Relaxed structures: P21/c Pb2O3(100) on Pnma Sb2S3(100)

2 cells of Pb2O3(100) on 2 of Sb2S3(100), with [001] along [010]; the film is strained by −0.9% and −1.9% in the plane and +1.5% along its normal. The learned potential PET-MAD placed the film on the substrate, for up to three pairs of terminations. DFT then relaxed up to 6 Å on each side of the interface, with the rest of the substrate held and the rest of the film rigid, and the same atoms of each slab alone.

The interface (96 O, 64 Pb, 48 S and 32 Sb atoms), relaxed in r2SCAN+rVV10:
240
Lattice="7.6777 0 0 0 11.2201 0 0 0 64" pbc="T T F"
S 0.951 2.081 6.848
S 4.79 2.081 6.848
Sb 2.872 0.428 7.537
Sb 6.71 0.428 7.537
S 2.871 4.945 7.589
S 6.71 4.945 7.589
S 0.956 9.772 8.665
S 4.794 9.772 8.665
Sb 0.952 3.829 8.776
Sb 4.791 3.829 8.776
Sb 2.875 7.598 9.525
Sb 6.714 7.598 9.525
S 2.875 1.307 9.808
S 6.713 1.307 9.808
S 0.954 6.249 10.559
S 4.793 6.249 10.559
Sb 0.949 10.801 10.9
Sb 4.788 10.801 10.9
S 2.873 9.023 11.576
S 6.712 9.023 11.576
S 0.96 3.47 12.578
S 4.799 3.47 12.578
Sb 2.879 5.224 13.231
Sb 6.718 5.224 13.231
S 2.879 0.681 13.502
S 6.718 0.681 13.502
S 0.96 6.979 14.351
S 4.799 6.979 14.351
Sb 0.96 1.948 14.596
Sb 4.799 1.948 14.596
Sb 2.879 9.272 15.252
Sb 6.718 9.272 15.252
S 2.879 4.241 15.496
S 6.718 4.241 15.496
S 0.96 10.539 16.345
S 4.799 10.539 16.345
Sb 0.96 5.997 16.617
Sb 4.799 5.997 16.617
S 2.879 7.751 17.269
S 6.718 7.751 17.269
S 0.96 2.14 18.3
S 4.799 2.14 18.3
Sb 2.879 0.387 18.952
Sb 6.718 0.387 18.952
S 2.879 4.929 19.224
S 6.718 4.929 19.224
S 0.96 9.851 20.073
S 4.799 9.851 20.073
Sb 0.96 3.662 20.317
Sb 4.799 3.662 20.317
Sb 2.879 7.558 20.973
Sb 6.718 7.558 20.973
S 2.879 1.369 21.218
S 6.718 1.369 21.218
S 0.96 6.291 22.067
S 4.799 6.291 22.067
Sb 0.96 10.834 22.338
Sb 4.799 10.834 22.338
S 2.879 9.08 22.991
S 6.718 9.08 22.991
S 4.901 3.549 24.098
S 0.824 3.581 24.102
S 6.706 0.656 24.921
S 2.847 0.816 24.95
Sb 6.683 5.293 24.889
Sb 2.771 5.475 24.933
Sb 4.723 2.084 26.041
S 1.01 6.956 25.992
S 4.643 6.971 26.031
Sb 1.012 2.149 26.08
Sb 6.698 9.754 26.37
Sb 2.833 9.286 26.533
S 2.846 3.993 26.982
S 6.678 4.281 27.229
S 4.799 10.582 27.724
S 0.939 10.571 27.782
Sb 4.575 6.253 28.493
Sb 0.621 5.829 28.608
S 6.635 7.718 28.63
S 2.827 8.024 28.686
Pb 1.524 2.313 30.518
O 0.11 5.31 30.52
Pb 0.933 9.265 30.615
Pb 4.958 3.393 30.678
Pb 4.869 9.089 30.678
O 0.377 0.234 30.816
O 3.674 1.474 30.815
O 4.309 6.869 30.76
O 2.971 4.127 31.916
O 6.473 2.435 32.03
O 6.697 8.171 31.997
O 2.825 9.842 31.973
Pb 7.448 6.152 32.44
Pb 3.612 6.114 32.557
Pb 3.614 0.547 32.695
Pb 7.368 0.578 32.738
O 5.553 5.026 32.67
O 1.707 7.202 32.679
O 1.646 1.694 32.785
O 5.51 10.687 32.836
O 0.434 4.436 33.73
O 4.249 7.895 33.779
O 0.416 10.003 33.81
O 4.245 2.284 33.923
Pb 2.358 3.422 33.947
Pb 2.344 8.95 33.929
Pb 6.198 3.373 33.963
Pb 6.212 8.866 33.991
O 3.173 5.326 34.574
O 6.966 6.928 34.55
O 3.114 10.892 34.611
O 6.992 1.445 34.667
O 1.946 2.68 35.897
O 5.825 4.051 35.901
O 1.946 8.291 35.897
O 5.825 9.661 35.901
Pb 1.31 0.492 36.018
Pb 5.155 0.619 36.027
Pb 1.31 6.102 36.018
Pb 5.155 6.229 36.027
Pb 3.633 3.308 37.608
Pb 7.476 3.437 37.617
Pb 3.633 8.918 37.608
Pb 7.476 9.047 37.617
O 6.843 1.244 37.735
O 2.967 5.488 37.733
O 6.843 6.854 37.735
O 2.967 11.098 37.733
O 1.851 2.484 39.016
O 5.64 4.256 39.013
O 1.851 8.094 39.016
O 5.64 9.866 39.013
Pb 6.48 0.538 39.699
Pb 2.645 0.583 39.701
Pb 6.48 6.148 39.699
Pb 2.645 6.193 39.701
O 4.57 1.608 39.871
O 0.732 5.12 39.861
O 4.57 7.218 39.871
O 0.732 10.73 39.861
O 7.123 2.322 40.832
O 3.282 4.416 40.839
O 7.123 7.932 40.832
O 3.282 10.026 40.839
Pb 1.371 3.343 40.999
Pb 5.213 3.393 41.002
Pb 1.371 8.953 40.999
Pb 5.213 9.003 41.002
O 2.167 1.442 41.687
O 6.052 5.286 41.69
O 2.167 7.053 41.687
O 6.052 10.896 41.69
O 4.85 2.68 42.963
O 1.052 4.051 42.967
O 4.85 8.291 42.963
O 1.052 9.661 42.967
Pb 4.215 0.492 43.084
Pb 0.381 0.619 43.093
Pb 4.215 6.102 43.084
Pb 0.381 6.229 43.093
Pb 6.537 3.308 44.675
Pb 2.702 3.437 44.684
Pb 6.537 8.918 44.675
Pb 2.702 9.047 44.684
O 2.07 1.244 44.801
O 5.872 5.488 44.799
O 2.07 6.854 44.801
O 5.872 11.098 44.799
O 4.756 2.484 46.083
O 0.867 4.256 46.079
O 4.756 8.094 46.083
O 0.867 9.866 46.079
Pb 1.707 0.538 46.765
Pb 5.55 0.583 46.767
Pb 1.707 6.148 46.765
Pb 5.55 6.193 46.767
O 7.474 1.608 46.937
O 3.636 5.12 46.928
O 7.474 7.218 46.937
O 3.636 10.73 46.928
O 2.35 2.322 47.899
O 6.186 4.416 47.906
O 2.35 7.932 47.899
O 6.186 10.026 47.906
Pb 4.276 3.343 48.065
Pb 0.44 3.393 48.069
Pb 0.44 9.003 48.069
Pb 4.276 8.953 48.065
O 5.072 1.442 48.753
O 1.279 5.286 48.756
O 5.072 7.053 48.753
O 1.279 10.896 48.756
O 0.077 2.68 50.029
O 3.956 4.051 50.033
O 0.077 8.291 50.029
O 3.956 9.661 50.033
Pb 7.119 0.492 50.151
Pb 3.286 0.619 50.159
Pb 7.119 6.102 50.151
Pb 3.286 6.229 50.159
Pb 1.764 3.308 51.741
Pb 1.764 8.918 51.741
Pb 5.607 3.437 51.75
Pb 5.607 9.047 51.75
O 4.974 1.244 51.867
O 1.098 5.488 51.865
O 4.974 6.854 51.867
O 1.098 11.098 51.865
O 7.642 2.548 53.223
O 3.784 4.207 53.216
O 7.642 8.158 53.223
O 3.784 9.817 53.216
Pb 4.546 0.543 53.812
Pb 0.704 0.593 53.81
Pb 0.704 6.204 53.81
Pb 4.546 6.153 53.812
O 2.645 1.624 53.908
O 6.482 5.119 53.929
O 2.645 7.234 53.908
O 6.482 10.729 53.929
O 5.269 2.236 55.023
O 1.431 4.519 55.032
O 5.269 7.846 55.023
O 1.431 10.129 55.032
Pb 3.345 3.363 55.196
Pb 7.188 3.382 55.204
Pb 3.345 8.973 55.196
Pb 7.188 8.992 55.204
O 0.207 1.374 55.855
O 4.046 5.371 55.858
O 0.207 6.984 55.855
O 4.046 10.981 55.858
O 2.888 2.498 56.979
O 6.729 4.238 56.993
O 2.888 8.108 56.979
O 6.729 9.848 56.993
Pb 2.009 0.511 57.103
Pb 5.844 0.613 57.103
Pb 2.009 6.122 57.103
Pb 5.844 6.223 57.103

The strained slab of P21/c Pb2O3(100) alone (96 O and 64 Pb atoms), relaxed in r2SCAN+rVV10:
160
Lattice="7.6777 0 0 0 11.2201 0 0 0 40.32" pbc="T T F"
Pb 1.097 3.268 6.974
Pb 4.935 3.44 6.974
Pb 1.096 8.879 6.974
Pb 4.935 9.049 6.974
O 4.06 1.446 7.084
O 0.215 5.26 7.072
O 4.06 7.055 7.084
O 0.215 10.87 7.072
O 6.728 2.542 8.199
O 2.887 4.164 8.203
O 6.728 8.151 8.199
O 2.886 9.774 8.203
Pb 7.429 0.53 8.842
Pb 7.429 6.14 8.842
Pb 3.593 0.563 8.852
Pb 3.593 6.174 8.852
O 1.667 1.696 9.008
O 5.506 4.999 8.999
O 1.668 7.306 9.008
O 5.506 10.609 8.999
O 4.291 2.304 10.131
O 0.454 4.401 10.111
O 4.291 7.914 10.131
O 0.454 10.011 10.111
Pb 6.238 3.318 10.24
Pb 2.396 3.385 10.241
Pb 6.238 8.928 10.24
Pb 2.396 8.996 10.241
O 6.968 1.354 10.819
O 3.148 5.342 10.827
O 6.968 6.964 10.819
O 3.147 10.952 10.827
O 1.964 2.672 12.175
O 5.844 4.042 12.179
O 1.964 8.282 12.175
O 5.844 9.652 12.179
Pb 1.329 0.483 12.296
Pb 5.173 0.61 12.305
Pb 1.329 6.093 12.296
Pb 5.173 6.22 12.305
Pb 3.651 3.299 13.886
Pb 7.494 3.428 13.895
Pb 3.651 8.909 13.886
Pb 7.494 9.038 13.895
O 6.862 1.236 14.013
O 2.986 5.479 14.011
O 6.862 6.846 14.013
O 2.986 11.089 14.011
O 1.87 2.475 15.294
O 5.659 4.247 15.291
O 1.87 8.085 15.294
O 5.659 9.857 15.291
Pb 6.499 0.529 15.977
Pb 2.664 0.574 15.979
Pb 6.499 6.139 15.977
Pb 2.664 6.184 15.979
O 4.588 1.599 16.149
O 0.75 5.112 16.14
O 4.588 7.209 16.149
O 0.75 10.722 16.14
O 7.142 2.313 17.11
O 3.3 4.407 17.117
O 7.142 7.923 17.11
O 3.3 10.017 17.117
Pb 1.39 3.334 17.277
Pb 5.231 3.384 17.28
Pb 1.39 8.944 17.277
Pb 5.231 8.994 17.28
O 2.186 1.434 17.965
O 6.07 5.277 17.968
O 2.186 7.044 17.965
O 6.07 10.887 17.968
O 4.869 2.672 19.241
O 1.071 4.042 19.245
O 4.869 8.282 19.241
O 1.071 9.652 19.245
Pb 4.233 0.483 19.362
Pb 0.4 0.61 19.371
Pb 4.233 6.093 19.362
Pb 0.4 6.22 19.371
Pb 6.556 3.299 20.953
Pb 2.721 3.428 20.962
Pb 6.556 8.909 20.953
Pb 2.721 9.038 20.962
O 2.088 1.236 21.079
O 5.89 5.479 21.077
O 2.088 6.846 21.079
O 5.89 11.089 21.077
O 4.774 2.475 22.361
O 0.885 4.247 22.357
O 4.774 8.085 22.361
O 0.885 9.857 22.357
Pb 1.726 0.529 23.043
Pb 5.568 0.574 23.046
Pb 1.726 6.139 23.043
Pb 5.568 6.184 23.046
O 7.492 1.599 23.215
O 3.654 5.112 23.206
O 7.492 7.209 23.215
O 3.654 10.722 23.206
O 2.368 2.313 24.177
O 6.205 4.407 24.184
O 2.368 7.923 24.177
O 6.205 10.017 24.184
Pb 4.294 3.334 24.343
Pb 0.458 3.384 24.347
Pb 4.294 8.944 24.343
Pb 0.458 8.994 24.347
O 5.09 1.434 25.031
O 1.297 5.277 25.034
O 5.09 7.044 25.031
O 1.297 10.887 25.034
O 0.095 2.672 26.307
O 3.975 4.042 26.311
O 0.095 8.282 26.307
O 3.975 9.652 26.311
Pb 7.138 0.483 26.429
Pb 3.304 0.61 26.438
Pb 7.138 6.093 26.429
Pb 3.304 6.22 26.438
Pb 1.782 3.299 28.019
Pb 5.625 3.428 28.028
Pb 1.782 8.909 28.019
Pb 5.625 9.038 28.028
O 4.993 1.236 28.145
O 1.117 5.479 28.143
O 4.993 6.846 28.145
O 1.117 11.089 28.143
O 7.661 2.539 29.501
O 3.802 4.198 29.494
O 7.661 8.149 29.501
O 3.802 9.808 29.494
Pb 4.565 0.534 30.09
Pb 0.723 0.585 30.088
Pb 4.565 6.144 30.09
Pb 0.723 6.195 30.088
O 2.664 1.615 30.187
O 6.5 5.11 30.207
O 2.664 7.225 30.187
O 6.5 10.72 30.207
O 5.287 2.227 31.301
O 1.449 4.51 31.31
O 5.287 7.837 31.301
O 1.449 10.12 31.31
Pb 3.364 3.354 31.474
Pb 7.207 3.373 31.482
Pb 3.364 8.964 31.474
Pb 7.207 8.983 31.482
O 0.226 1.365 32.133
O 4.065 5.362 32.136
O 0.226 6.975 32.133
O 4.065 10.972 32.136
O 2.907 2.489 33.257
O 6.747 4.229 33.271
O 2.907 8.099 33.257
O 6.747 9.839 33.271
Pb 2.027 0.503 33.381
Pb 5.863 0.604 33.382
Pb 2.027 6.113 33.381
Pb 5.863 6.214 33.382
